Relaxed surfaces of RePt3 (R-3m)

Miller indices refer to the conventional cell with roughly a = 2.8 Å, c = 27.2 Å. A slab's termination, or an adsorbate's site, needn't be the most stable one. Unless it was free, the lattice is the bulk crystal's, which may come from another functional.

A (0001) slab (3 Pt and 1 Re atoms), relaxed in RPBE with the first 2 atoms held:
4
Lattice="2.8005 0 0 -1.4003 2.4253 0 0 0 21.3225" pbc="T T F"
Pt 0 0 5.98
Re 0 1.617 8.214
Pt 1.4 0.808 10.364
Pt 0 0 12.756

A (0001) slab with O added as an adsorbate (1 O, 21 Pt and 7 Re atoms), relaxed in RPBE with the first 14 atoms held:
29
Lattice="-1.4003 7.276 0 -7.0013 2.4253 0 0 0 21.3225" pbc="T T F"
Pt 0 0 6.018
Pt -4.201 2.425 6.018
Pt -1.4 2.425 6.018
Pt -5.601 4.851 6.018
Pt -2.801 4.851 6.018
Pt -7.001 7.276 6.018
Pt -4.201 7.276 6.018
Pt -1.4 0.808 8.404
Pt -5.601 3.234 8.404
Pt -2.801 3.234 8.404
Pt -7.001 5.659 8.404
Pt -4.201 5.659 8.404
Pt -1.4 5.659 8.404
Pt -5.601 8.084 8.404
Re -2.806 1.615 10.545
Re -7.001 4.042 10.547
Re -5.6 6.473 10.544
Re -6.997 8.889 10.544
Re -4.201 4.005 10.575
Re -1.368 4.06 10.575
Re -2.833 6.487 10.575
Pt -4.204 2.406 12.803
Pt -1.386 2.439 12.786
Pt -5.596 4.831 12.785
Pt -2.8 4.851 12.788
Pt -6.984 7.282 12.803
Pt -4.215 7.288 12.802
Pt -1.419 7.281 12.785
O -5.602 8.084 14.274

A (0001) slab with O added as an adsorbate (1 O, 21 Pt and 7 Re atoms), relaxed in RPBE with the first 14 atoms held:
29
Lattice="-1.4003 7.276 0 -7.0013 2.4253 0 0 0 21.3225" pbc="T T F"
Pt 0 0 6.018
Pt -4.201 2.425 6.018
Pt -1.4 2.425 6.018
Pt -5.601 4.851 6.018
Pt -2.801 4.851 6.018
Pt -7.001 7.276 6.018
Pt -4.201 7.276 6.018
Pt -1.4 0.808 8.404
Pt -5.601 3.234 8.404
Pt -2.801 3.234 8.404
Pt -7.001 5.659 8.404
Pt -4.201 5.659 8.404
Pt -1.4 5.659 8.404
Pt -5.601 8.084 8.404
Re -2.801 1.617 10.516
Re -4.216 4.005 10.563
Re -1.389 3.988 10.571
Re -7.026 4.074 10.563
Re -5.561 6.473 10.563
Re -2.853 6.485 10.571
Re -6.959 8.93 10.571
Pt -4.185 2.412 12.821
Pt -1.42 2.418 12.821
Pt -5.601 4.851 12.785
Pt -2.798 4.856 12.773
Pt -7.007 7.276 12.773
Pt -4.197 7.296 12.821
Pt -8.398 9.697 12.773
O -2.801 1.617 14.285

A (0001) slab with O added as an adsorbate (1 O, 21 Pt and 7 Re atoms), relaxed in RPBE with the first 14 atoms held:
29
Lattice="-1.4003 7.276 0 -7.0013 2.4253 0 0 0 21.3225" pbc="T T F"
Pt 0 0 5.98
Pt -4.201 2.425 5.98
Pt -1.4 2.425 5.98
Pt -5.601 4.851 5.98
Pt -2.801 4.851 5.98
Pt -7.001 7.276 5.98
Pt -4.201 7.276 5.98
Re -2.801 1.617 8.214
Re -7.001 4.042 8.214
Re -4.201 4.042 8.214
Re -1.4 4.042 8.214
Re -5.601 6.468 8.214
Re -2.801 6.468 8.214
Re -7.001 8.893 8.214
Pt -1.394 0.806 10.371
Pt -5.578 3.221 10.367
Pt -2.804 3.237 10.371
Pt -7.023 5.643 10.367
Pt -4.203 5.682 10.367
Pt -1.4 5.657 10.354
Pt -5.604 8.076 10.371
Pt -5.601 4.844 12.743
Pt -2.792 4.841 12.737
Pt -7.002 7.282 12.738
Pt -1.409 7.267 12.738
Pt -4.323 2.478 12.83
Pt -1.289 2.5 12.831
Pt -4.19 7.133 12.829
O -2.8 1.61 13.881

A (0001) slab with OH added as an adsorbate (1 H, 1 O, 21 Pt and 7 Re atoms), relaxed in RPBE with the first 14 atoms held:
30
Lattice="-1.4003 7.276 0 -7.0013 2.4253 0 0 0 21.3225" pbc="T T F"
Pt 0 0 6.018
Pt -4.201 2.425 6.018
Pt -1.4 2.425 6.018
Pt -5.601 4.851 6.018
Pt -2.801 4.851 6.018
Pt -7.001 7.276 6.018
Pt -4.201 7.276 6.018
Pt -1.4 0.808 8.404
Pt -5.601 3.234 8.404
Pt -2.801 3.234 8.404
Pt -7.001 5.659 8.404
Pt -4.201 5.659 8.404
Pt -1.4 5.659 8.404
Pt -5.601 8.084 8.404
Re -6.994 4.039 10.545
Re -4.204 4.042 10.538
Re -7.003 8.901 10.545
Re -2.805 1.561 10.568
Re -1.407 4.039 10.564
Re -5.542 6.485 10.569
Re -2.84 6.501 10.557
Pt -4.203 2.448 12.789
Pt -1.397 2.437 12.786
Pt -5.622 4.841 12.791
Pt -2.791 4.841 12.781
Pt -7.015 7.276 12.784
Pt -4.211 7.282 12.842
Pt -8.383 9.691 12.787
O -4.053 7.193 14.883
H -4.811 7.668 15.266

A (0001) slab with OH added as an adsorbate (1 H, 1 O, 21 Pt and 7 Re atoms), relaxed in RPBE with the first 14 atoms held:
30
Lattice="-1.4003 7.276 0 -7.0013 2.4253 0 0 0 21.3225" pbc="T T F"
Pt 0 0 6.018
Pt -4.201 2.425 6.018
Pt -1.4 2.425 6.018
Pt -5.601 4.851 6.018
Pt -2.801 4.851 6.018
Pt -7.001 7.276 6.018
Pt -4.201 7.276 6.018
Pt -1.4 0.808 8.404
Pt -5.601 3.234 8.404
Pt -2.801 3.234 8.404
Pt -7.001 5.659 8.404
Pt -4.201 5.659 8.404
Pt -1.4 5.659 8.404
Pt -5.601 8.084 8.404
Re -2.81 1.612 10.53
Re -7.005 4.044 10.537
Re -5.572 6.465 10.549
Re -4.222 3.985 10.582
Re -1.403 4.024 10.555
Re -2.865 6.508 10.591
Re -6.962 8.921 10.552
Pt -4.174 2.409 12.821
Pt -1.358 2.443 12.772
Pt -5.592 4.853 12.8
Pt -2.808 4.859 12.789
Pt -7.036 7.264 12.752
Pt -4.203 7.314 12.822
Pt -8.399 9.693 12.784
O -3.43 1.268 14.665
H -5.58 8.119 15.122
